Relaxed structures: P63/mmc GaS(0001) on 6H SiC(0001)B

3 cells of GaS(0001) on 4 of SiC(0001)B, with [01-10] along [11-20]; the film is strained by −0.8% and −0.8% in the plane and +0.7% along its normal. The learned potential PET-MAD placed the film on the substrate, for up to three pairs of terminations. DFT then relaxed up to 6 Å on each side of the interface, with the rest of the substrate held and the rest of the film rigid, and the same atoms of each slab alone.

The strained slab of P63/mmc GaS(0001) alone (18 Ga and 18 S atoms), relaxed in r2SCAN+rVV10:
36
Lattice="6.1485 0 0 -3.0743 5.3248 0 0 0 33.6" pbc="T T F"
S 1.531 0.882 6.696
S 4.605 2.657 6.696
S 1.531 4.432 6.696
Ga 3.58 0.882 7.788
Ga 0.506 2.656 7.788
Ga 3.58 4.431 7.788
Ga 3.581 0.883 10.231
Ga 0.506 2.658 10.231
Ga 3.581 4.433 10.231
S 1.53 0.884 11.318
S 4.604 2.659 11.318
S 1.53 4.434 11.318
S 3.579 0.887 14.495
S 0.505 2.662 14.495
S 3.579 4.436 14.495
Ga 1.53 0.887 15.582
Ga 4.604 2.662 15.582
Ga 1.53 4.436 15.582
Ga 1.528 0.884 18.02
Ga 4.603 2.659 18.02
Ga 1.528 4.434 18.02
S 3.578 0.884 19.107
S 0.504 2.659 19.107
S 3.578 4.434 19.107
S 1.527 0.886 22.284
S 4.601 2.661 22.284
S 1.527 4.436 22.284
Ga 3.578 0.886 23.369
Ga 0.504 2.661 23.369
Ga 3.578 4.436 23.369
Ga 3.577 0.885 25.813
Ga 0.503 2.66 25.813
Ga 3.577 4.435 25.813
S 1.527 0.886 26.904
S 4.602 2.661 26.904
S 1.527 4.436 26.904

The interface (36 C, 18 Ga, 18 S and 36 Si atoms), relaxed in r2SCAN+rVV10:
108
Lattice="6.1485 0 0 -3.0743 5.3248 0 0 0 57.6" pbc="T T F"
Si 1.538 0.93 6.904
Si 0.037 3.525 6.904
Si 3.036 3.524 6.903
C 0.026 1.786 7.189
C 3.053 1.784 7.186
C -1.538 4.434 7.151
C 1.537 4.404 7.188
Si -0.006 1.771 9.072
Si 3.081 1.769 9.07
Si 1.538 4.443 9.07
Si -1.538 4.436 9.162
C 3.078 0 9.704
C 6.144 0.002 9.704
C 1.538 2.662 9.723
C 4.61 2.658 9.704
Si 0 0 11.609
Si 3.074 0 11.609
Si -1.537 2.662 11.609
Si 1.537 2.662 11.609
C 0 1.775 12.24
C 3.074 1.775 12.24
C -1.537 4.437 12.24
C 1.537 4.437 12.24
Si 0 1.775 14.125
Si 3.074 1.775 14.125
Si -1.537 4.437 14.125
Si 1.537 4.437 14.125
C 1.537 0.887 14.751
C 4.611 0.887 14.751
C 0 3.55 14.751
C 3.074 3.55 14.751
Si 1.537 0.887 16.637
Si 4.611 0.887 16.637
Si 0 3.55 16.637
Si 3.074 3.55 16.637
C 0 0 17.261
C 3.074 0 17.261
C -1.537 2.662 17.261
C 1.537 2.662 17.261
Si 0 0 19.152
Si 3.074 0 19.152
Si -1.537 2.662 19.152
Si 1.537 2.662 19.152
C 1.537 0.887 19.783
C 4.611 0.887 19.783
C 0 3.55 19.783
C 3.074 3.55 19.783
Si 1.537 0.887 21.668
Si 4.611 0.887 21.668
Si 0 3.55 21.668
Si 3.074 3.55 21.668
C 0 1.775 22.294
C 3.074 1.775 22.294
C -1.537 4.437 22.294
C 1.537 4.437 22.294
Si 0.009 1.78 24.196
Si 3.064 1.78 24.196
Si -1.537 4.437 24.16
Si 1.537 4.426 24.196
C 3.077 0.001 24.759
C 6.146 0.002 24.759
C 4.611 2.659 24.759
C 1.537 2.662 24.935
Si -1.538 2.755 26.625
Si -2.994 5.278 26.625
Si -0.081 5.278 26.625
Si 1.537 2.662 26.967
C -1.537 4.437 27.236
C -0.098 1.719 27.367
C 3.171 1.718 27.367
C 1.537 4.549 27.367
Si 4.611 0.887 28.242
S -1.545 4.435 30.393
S 1.53 2.66 30.473
S 4.604 0.886 30.61
Ga 0.614 0.864 31.6
Ga 3.544 2.767 31.6
Ga 0.431 4.351 31.599
Ga 0.506 0.885 34.03
Ga 3.577 2.663 34.03
Ga 0.502 4.433 34.03
S 4.602 0.885 35.111
S 1.528 2.66 35.111
S -1.546 4.435 35.111
S 0.503 0.887 38.287
S 3.578 2.662 38.287
S 0.503 4.437 38.287
Ga 4.602 0.887 39.375
Ga 1.528 2.662 39.375
Ga -1.546 4.437 39.375
Ga 4.601 0.884 41.812
Ga 1.527 2.659 41.812
Ga -1.547 4.434 41.812
S 0.503 0.885 42.9
S 3.577 2.659 42.9
S 0.503 4.434 42.9
S 4.599 0.887 46.077
S 1.525 2.662 46.077
S -1.549 4.437 46.077
Ga 0.502 0.887 47.162
Ga 3.577 2.662 47.162
Ga 0.502 4.436 47.162
Ga 0.501 0.886 49.606
Ga 3.575 2.66 49.606
Ga 0.501 4.436 49.606
S 4.6 0.887 50.697
S 1.526 2.662 50.697
S -1.548 4.437 50.697

The interface (36 C, 18 Ga, 18 S and 36 Si atoms), relaxed in r2SCAN+rVV10:
108
Lattice="6.1485 0 0 -3.0743 5.3248 0 0 0 57.6" pbc="T T F"
C -1.537 4.437 6.791
Si 4.612 0.888 7.43
Si 1.535 0.819 7.679
Si -0.059 3.586 7.682
Si 3.133 3.585 7.681
C -0.014 1.767 8.14
C 3.088 1.767 8.136
C 1.537 4.454 8.139
C -1.537 4.438 8.497
Si -0.007 1.772 10.111
Si 3.079 1.77 10.11
Si 1.537 4.445 10.11
Si -1.538 4.436 10.279
C 1.536 2.662 10.713
C 3.091 0.009 10.762
C 6.13 0.011 10.763
C 4.609 2.641 10.764
Si 0 0 12.656
Si 3.074 0 12.656
Si -1.537 2.662 12.656
Si 1.537 2.662 12.656
C 0 1.775 13.287
C 3.074 1.775 13.287
C -1.537 4.437 13.287
C 1.537 4.437 13.287
Si 0 1.775 15.172
Si 3.074 1.775 15.172
Si -1.537 4.437 15.172
Si 1.537 4.437 15.172
C 1.537 0.887 15.798
C 4.611 0.887 15.798
C 0 3.55 15.798
C 3.074 3.55 15.798
Si 1.537 0.887 17.684
Si 4.611 0.887 17.684
Si 0 3.55 17.684
Si 3.074 3.55 17.684
C 0 0 18.308
C 3.074 0 18.308
C -1.537 2.662 18.308
C 1.537 2.662 18.308
Si 0 0 20.199
Si 3.074 0 20.199
Si -1.537 2.662 20.199
Si 1.537 2.662 20.199
C 1.537 0.887 20.83
C 4.611 0.887 20.83
C 0 3.55 20.83
C 3.074 3.55 20.83
Si 1.537 0.887 22.715
Si 4.611 0.887 22.715
Si 0 3.55 22.715
Si 3.074 3.55 22.715
C 0.003 1.773 23.327
C 3.073 1.777 23.34
C -1.539 4.437 23.34
C 1.538 4.437 23.33
Si -0.005 1.778 25.216
Si 3.088 1.78 25.242
Si -1.534 4.423 25.243
Si 1.53 4.442 25.219
C 6.135 0.01 25.843
C -1.513 2.649 25.841
C 1.522 2.67 25.843
C 0.009 5.32 25.827
Si 2.912 0.094 27.703
Si 1.609 2.653 27.742
Si -3.028 5.269 27.743
Si 4.576 2.683 27.77
C 3.092 1.784 28.282
C -1.536 4.419 28.283
C 0 1.775 28.408
S 0.026 1.746 30.339
S 3.087 3.543 30.746
S 0.083 5.274 30.753
Ga 2.06 1.733 31.687
Ga -0.978 3.486 31.7
Ga 5.193 0.006 31.78
Ga 2.055 1.716 34.146
Ga -0.981 3.47 34.152
Ga 2.1 5.301 34.194
S 0.034 1.723 35.248
S 3.109 3.498 35.248
S 0.034 5.273 35.248
S 2.084 1.726 38.425
S -0.99 3.5 38.425
S 2.084 5.275 38.425
Ga 0.034 1.726 39.512
Ga 3.109 3.5 39.512
Ga 0.034 5.275 39.512
Ga 0.033 1.723 41.95
Ga 3.107 3.498 41.95
Ga 0.033 5.272 41.95
S 2.083 1.723 43.037
S -0.991 3.498 43.037
S 2.083 5.273 43.037
S 0.031 1.725 46.214
S 3.106 3.5 46.214
S 0.031 5.275 46.214
Ga 2.083 1.725 47.299
Ga -0.991 3.5 47.299
Ga 2.083 5.275 47.299
Ga 2.081 1.724 49.743
Ga -0.993 3.499 49.743
Ga 2.081 5.274 49.743
S 0.032 1.725 50.834
S 3.106 3.5 50.834
S 0.032 5.275 50.834
